Relaxed surfaces of MnMgGa2N4 (Pmn21)

Miller indices refer to the conventional cell with roughly a = 6.4 Å, b = 5.5 Å, c = 5.2 Å. A slab's termination, or an adsorbate's site, needn't be the most stable one. Unless it was free, the lattice is the bulk crystal's, which may come from another functional.

A (010) slab (8 Ga, 4 Mg, 4 Mn and 16 N atoms, net moment 12 μB), relaxed in r2SCAN:
32
Lattice="5.0677 0 0 0 6.3706 0 0 0 24.0047" pbc="T T F"
N 0.483 3.185 7.139
Mg 2.494 3.185 7.234
N 0.778 0 7.457
Mn 2.512 0 7.466
Ga 0.053 1.675 8.139
Ga 0.053 4.696 8.139
N 3.152 1.491 8.223
N 3.152 4.879 8.223
N 0.584 1.741 10.05
N 0.584 4.63 10.05
Ga 2.537 1.596 10.091
Ga 2.537 4.775 10.091
N 3.24 3.185 10.948
Mn 0.023 3.185 11.037
Mg 0.041 0 11.059
N 2.993 0 11.078
N 0.46 3.185 12.926
Mg 2.575 3.185 12.946
Mn 2.557 0 12.968
N 0.706 0 13.056
Ga 0.003 1.59 13.914
Ga 0.003 4.781 13.914
N 3.118 1.444 13.955
N 3.118 4.926 13.955
N 0.618 1.694 15.781
N 0.618 4.677 15.781
Ga 2.587 1.51 15.866
Ga 2.587 4.86 15.866
N 3.312 3.185 16.548
Mn 5.046 3.185 16.539
Mg 5.027 0 16.771
N 3.017 0 16.865
